Relaxed structures: R-3m Bi(01-12) on R-3 ZnSnF6(01-12)

5 cells of Bi(01-12) on 4 of ZnSnF6(01-12), with [4-3-11] along [2-1-10]; the film is strained by +4.4% and −3.0% in the plane and −0.1% along its normal. The learned potential PET-MAD placed the film on the substrate, for up to three pairs of terminations. DFT then relaxed up to 6 Å on each side of the interface, with the rest of the substrate held and the rest of the film rigid, and the same atoms of each slab alone.

The interface (Bi40F120Sn20Zn20), relaxed in r2SCAN+rVV10:
200
Lattice="10.0001 0 0 0 10.9695 0 0 0 44.8" pbc="T T F"
F 3.209 4.758 7.158
F 8.209 4.758 7.158
F 3.209 10.243 7.158
F 8.209 10.243 7.158
F 1.49 2.899 8.41
F 6.489 2.899 8.41
F 1.49 8.383 8.41
F 6.489 8.383 8.41
F 0.847 0.159 8.466
F 5.847 0.159 8.466
F 0.847 5.644 8.466
F 5.847 5.644 8.466
Sn 2.477 4.571 8.901
Sn 7.477 4.571 8.901
Sn 2.477 10.056 8.901
Sn 7.477 10.056 8.901
Zn 0.011 1.805 9.102
Zn 5.011 1.805 9.102
Zn 0.011 7.29 9.102
Zn 5.011 7.29 9.102
F 3.369 0.788 9.496
F 8.369 0.788 9.496
F 4.037 3.456 9.483
F 9.037 3.456 9.483
F 3.369 6.273 9.496
F 8.369 6.273 9.496
F 4.037 8.941 9.483
F 9.037 8.941 9.483
F 1.826 4.374 10.775
F 6.826 4.374 10.775
F 1.826 9.859 10.775
F 6.826 9.859 10.775
F 0.788 1.616 10.917
F 5.788 1.616 10.917
F 0.788 7.101 10.917
F 5.788 7.101 10.917
F 3.407 2.421 12.156
F 8.407 2.421 12.156
F 4.126 5.192 12.15
F 9.126 5.192 12.15
F 3.407 7.906 12.156
F 8.407 7.906 12.156
F 4.126 10.677 12.15
F 9.126 10.677 12.15
Sn 0 1.39 12.707
Sn 5 1.39 12.707
Zn 2.5 4.132 12.707
Zn 7.5 4.132 12.707
Sn 0 6.875 12.707
Sn 5 6.875 12.707
Zn 2.5 9.617 12.707
Zn 7.5 9.617 12.707
F 1.609 0.372 13.248
F 6.609 0.372 13.248
F 1.609 5.856 13.248
F 6.609 5.856 13.248
F 0.87 3.082 13.254
F 5.87 3.082 13.254
F 0.87 8.567 13.254
F 5.87 8.567 13.254
F 4.261 1.165 14.529
F 9.261 1.165 14.529
F 4.261 6.649 14.529
F 9.261 6.649 14.529
F 3.239 3.894 14.566
F 8.239 3.894 14.566
F 3.239 9.379 14.566
F 8.239 9.379 14.566
F 1.63 1.977 15.841
F 6.63 1.977 15.841
F 0.891 4.687 15.847
F 5.891 4.687 15.847
F 1.63 7.462 15.841
F 6.63 7.462 15.841
F 0.891 10.172 15.847
F 5.891 10.172 15.847
Zn 0 0.927 16.388
Zn 5 0.927 16.388
Sn 2.5 3.669 16.388
Sn 7.5 3.669 16.388
Zn 0 6.411 16.388
Zn 5 6.411 16.388
Sn 2.5 9.154 16.388
Sn 7.5 9.154 16.388
F 4.109 2.651 16.93
F 9.109 2.651 16.93
F 3.37 5.361 16.935
F 8.37 5.361 16.935
F 4.109 8.136 16.93
F 9.109 8.136 16.93
F 3.37 10.846 16.935
F 8.37 10.846 16.935
F 0.739 0.689 18.248
F 5.739 0.689 18.248
F 1.761 3.444 18.211
F 6.761 3.444 18.211
F 0.739 6.173 18.248
F 5.739 6.173 18.248
F 1.761 8.928 18.211
F 6.761 8.928 18.211
F 3.391 1.482 19.529
F 8.391 1.482 19.529
F 4.13 4.256 19.523
F 9.13 4.256 19.523
F 3.391 6.966 19.529
F 8.391 6.966 19.529
F 4.13 9.741 19.523
F 9.13 9.741 19.523
Sn 0 0.46 20.049
Sn 4.998 0.463 20.046
Sn 4.999 5.946 20.047
Sn 9.999 5.947 20.046
Zn 2.503 3.202 20.084
Zn 7.507 3.199 20.098
Zn 2.507 8.684 20.098
Zn 7.502 8.688 20.081
F 0.879 2.132 20.631
F 5.879 2.13 20.635
F 1.583 4.912 20.62
F 6.578 4.905 20.627
F 0.88 7.615 20.634
F 5.876 7.618 20.627
F 1.581 10.392 20.626
F 6.581 10.396 20.623
F 4.202 0.239 21.843
F 4.204 5.718 21.842
F 9.207 5.722 21.844
F 9.216 0.235 21.852
F 3.237 2.951 21.976
F 8.204 2.953 22.014
F 3.209 8.442 22.013
F 8.239 8.447 21.968
F 6.643 6.492 23.228
F 1.645 1.012 23.282
F 6.642 1.015 23.317
F 0.962 3.82 23.254
F 5.964 3.816 23.347
F 1.645 6.5 23.325
F 0.961 9.299 23.319
F 5.962 9.308 23.263
Zn 4.98 5.489 23.633
Zn 9.979 5.477 23.635
Zn 4.974 10.968 23.631
Zn 9.976 10.96 23.654
Sn 2.537 2.724 23.816
Sn 7.535 8.194 23.802
Sn 7.547 2.714 23.873
Sn 2.541 8.207 23.868
F 4.14 1.642 24.346
F 9.144 7.124 24.332
F 9.164 1.637 24.358
F 3.518 4.38 24.384
F 8.537 4.376 24.418
F 4.156 7.125 24.354
F 8.504 9.849 24.4
F 3.537 9.864 24.416
F 6.725 7.955 25.537
F 6.823 2.524 25.646
F 1.741 2.577 25.566
F 1.803 8.035 25.637
Bi 4.838 1.724 28.032
Bi 8.867 3.91 28.033
Bi 2.857 6.072 28.034
Bi 0.859 10.497 28.014
Bi 7.812 0.159 28.11
Bi 5.825 4.554 28.09
Bi 9.823 6.744 28.105
Bi 3.825 8.908 28.123
Bi 6.866 8.283 28.232
Bi 1.806 2.362 28.276
Bi 4.81 1.276 31.098
Bi 8.824 3.481 31.125
Bi 2.817 5.671 31.115
Bi 0.815 10.046 31.103
Bi 7.846 0.614 31.183
Bi 5.852 4.964 31.178
Bi 9.854 7.175 31.203
Bi 3.847 9.373 31.181
Bi 1.851 2.813 31.322
Bi 6.815 7.827 31.268
Bi 4.836 1.694 34.539
Bi 8.836 3.888 34.539
Bi 2.836 6.082 34.539
Bi 6.836 8.276 34.539
Bi 0.836 10.47 34.539
Bi 7.835 0.195 34.592
Bi 1.835 2.389 34.592
Bi 5.835 4.583 34.592
Bi 9.835 6.777 34.592
Bi 3.835 8.971 34.592
Bi 4.83 1.321 37.587
Bi 8.83 3.515 37.587
Bi 2.83 5.708 37.587
Bi 6.83 7.902 37.587
Bi 0.83 10.096 37.587
Bi 7.842 0.677 37.666
Bi 1.842 2.871 37.666
Bi 5.842 5.065 37.666
Bi 9.842 7.259 37.666
Bi 3.842 9.453 37.666

The strained slab of R-3m Bi(01-12) alone (Bi40), relaxed in r2SCAN+rVV10:
40
Lattice="10.0001 0 0 0 10.9695 0 0 0 23.04" pbc="T T F"
Bi 7.858 0.355 6.793
Bi 4.886 1.915 6.757
Bi 1.858 2.549 6.792
Bi 8.886 4.109 6.757
Bi 5.858 4.743 6.793
Bi 2.885 6.303 6.756
Bi 9.858 6.937 6.794
Bi 6.885 8.497 6.755
Bi 3.857 9.131 6.794
Bi 0.885 10.69 6.755
Bi 4.864 1.5 9.827
Bi 8.864 3.693 9.827
Bi 2.864 5.887 9.826
Bi 6.864 8.081 9.826
Bi 0.864 10.275 9.826
Bi 7.888 0.827 9.873
Bi 1.887 3.021 9.873
Bi 5.888 5.215 9.874
Bi 9.888 7.409 9.874
Bi 3.888 9.603 9.874
Bi 4.973 2.191 13.203
Bi 8.973 4.385 13.203
Bi 2.973 6.579 13.203
Bi 6.973 8.773 13.203
Bi 0.972 10.967 13.203
Bi 7.972 0.692 13.256
Bi 1.972 2.886 13.256
Bi 5.972 5.08 13.256
Bi 9.972 7.274 13.256
Bi 3.972 9.467 13.256
Bi 7.979 1.174 16.33
Bi 4.967 1.817 16.252
Bi 1.979 3.368 16.33
Bi 8.967 4.011 16.252
Bi 5.979 5.562 16.33
Bi 2.967 6.205 16.252
Bi 9.979 7.756 16.33
Bi 6.967 8.399 16.252
Bi 3.979 9.95 16.33
Bi 0.967 10.593 16.252
